Relaxed structures from a DFT study of GaMe3 adsorbed on bare rutile SnO2(110)

They can include metastable forms and reference structures, such as a clean host or a free molecule. Learned potentials proposed many of the starting structures, and made any amorphous part.

A slab (C3GaH9O96Sn48), relaxed in r2SCAN+rVV10 with the first 72 atoms held:
157
Lattice="11.7086 0 0 4.0184 10.9974 0 0 0 34" pbc="T T F"
O 7.163 0.916 5
O 9.784 2.749 5
O 12.405 4.582 5
O 3.318 6.415 5
O 5.939 8.248 5
O 8.56 10.081 5
Sn 5.852 0 6.164
Sn 8.473 1.833 6.164
Sn 11.095 3.666 6.164
Sn 13.716 5.498 6.164
Sn 4.628 7.331 6.164
Sn 7.25 9.164 6.164
O 9.682 0.104 6.285
O 4.644 1.728 6.286
O 12.303 1.937 6.285
O 7.265 3.561 6.286
O 3.216 3.77 6.285
O 9.886 5.394 6.286
O 5.837 5.603 6.285
O 12.507 7.226 6.286
O 8.458 7.436 6.285
O 3.42 9.059 6.286
O 11.079 9.269 6.285
O 6.041 10.892 6.286
Sn 11.706 0 6.57
Sn 2.619 1.833 6.57
Sn 5.24 3.666 6.57
Sn 7.861 5.498 6.57
Sn 10.482 7.331 6.57
Sn 13.104 9.164 6.57
O 7.163 0.916 7.616
O 9.784 2.749 7.616
O 12.405 4.582 7.616
O 3.318 6.415 7.616
O 5.939 8.248 7.616
O 8.56 10.08 7.616
O 11.706 0 8.556
O 2.619 1.833 8.556
O 5.24 3.666 8.556
O 7.861 5.499 8.556
O 10.482 7.332 8.556
O 13.103 9.165 8.556
Sn 7.163 0.916 9.634
Sn 9.784 2.749 9.634
Sn 12.405 4.582 9.634
Sn 3.317 6.415 9.634
Sn 5.939 8.248 9.634
Sn 8.56 10.081 9.634
O 9.226 0.756 9.745
O 5.099 1.077 9.744
O 11.848 2.589 9.745
O 7.72 2.91 9.744
O 2.76 4.421 9.745
O 10.341 4.743 9.744
O 5.381 6.254 9.745
O 12.962 6.576 9.744
O 8.002 8.087 9.745
O 3.875 8.409 9.744
O 10.623 9.92 9.745
O 6.496 10.242 9.744
Sn 1.308 0.916 9.898
Sn 3.929 2.749 9.898
Sn 6.551 4.582 9.898
Sn 9.172 6.415 9.898
Sn 11.793 8.248 9.898
Sn 14.414 10.081 9.898
O 11.706 0 11.166
O 2.619 1.833 11.166
O 5.24 3.666 11.166
O 7.861 5.498 11.166
O 10.482 7.331 11.166
O 13.104 9.164 11.166
O 7.168 0.909 11.731
O 9.782 2.753 11.73
O 12.401 4.585 11.731
O 3.311 6.425 11.731
O 5.94 8.248 11.73
O 8.559 10.079 11.731
Sn 5.851 0.006 13.001
Sn 8.472 1.828 12.996
Sn 11.095 3.668 12.997
Sn 2.011 5.497 13.001
Sn 4.622 7.333 12.996
Sn 7.25 9.165 12.997
O 9.65 0.156 13.196
O 4.686 1.678 13.165
Sn 2.625 1.839 13.236
O 12.262 1.988 13.191
O 7.301 3.502 13.163
O 3.182 3.829 13.159
O 9.918 5.346 13.212
Sn 7.846 5.49 13.217
O 5.792 5.659 13.159
O 12.546 7.17 13.156
Sn 10.492 7.34 13.22
O 8.423 7.484 13.209
O 3.455 9.013 13.197
Sn 13.097 9.162 13.242
O 11.038 9.327 13.15
O 6.074 10.84 13.193
Sn -0.001 0.001 13.255
Sn 5.239 3.667 13.269
O 9.786 2.736 14.339
O 12.417 4.572 14.35
O 5.928 8.253 14.34
O 8.557 10.094 14.348
O 7.17 0.91 14.367
O 3.315 6.422 14.365
O 0.002 0.001 15.349
O 2.645 1.863 15.269
O 5.25 3.682 15.314
O 7.795 5.459 15.267
O 10.536 7.38 15.271
O 13.053 9.141 15.282
Sn 9.777 2.757 16.317
Sn 12.416 4.57 16.337
Sn 5.933 8.255 16.321
Sn 8.549 10.102 16.334
Sn 7.163 0.915 16.361
Sn 3.312 6.421 16.358
Sn 9.165 6.419 16.436
O 10.372 4.708 16.513
O 7.971 8.138 16.526
Sn 1.368 0.964 16.64
O 5.138 1.037 16.641
O 2.73 4.479 16.647
O 3.902 8.382 16.639
Sn 14.346 10.038 16.636
O 9.209 0.804 16.664
O 11.794 2.628 16.704
O 7.769 2.877 16.686
O 5.363 6.324 16.693
O 12.967 6.523 16.692
O 10.57 9.949 16.7
O 6.513 10.193 16.678
Sn 3.957 2.774 16.767
Sn 6.551 4.59 16.776
Sn 11.767 8.235 16.796
O 2.61 1.834 17.907
O 8.003 5.597 17.898
O 10.33 7.224 17.913
O 13.103 9.17 17.931
O 4.027 10.97 17.929
O 5.264 3.687 17.966
C 11.433 0.39 19.272
H 10.791 1.276 19.276
H 10.625 4.329 19.292
H 7.78 8.515 19.342
Ga 9.158 6.391 19.366
H 0.664 0.63 19.77
H 14.944 10.576 19.793
C 10.181 4.906 20.106
C 8.123 7.851 20.138
H 9.538 4.242 20.687
H 7.248 7.467 20.666
H 10.986 5.255 20.754
H 8.716 8.439 20.841

The free adsorbate (C3GaH9), relaxed in r2SCAN+rVV10:
13
C3GaH9
Ga 0.006 -0.012 0.004
C 1.451 0.899 -0.957
H 2.376 0.912 -0.379
H 1.165 1.943 -1.12
H 1.649 0.459 -1.934
C -1.349 -1.016 -0.996
H -2.034 -0.312 -1.479
H -1.944 -1.671 -0.358
H -0.899 -1.611 -1.792
C -0.095 0.103 1.957
H 0.359 -0.794 2.389
H 0.443 0.964 2.354
H -1.127 0.136 2.31
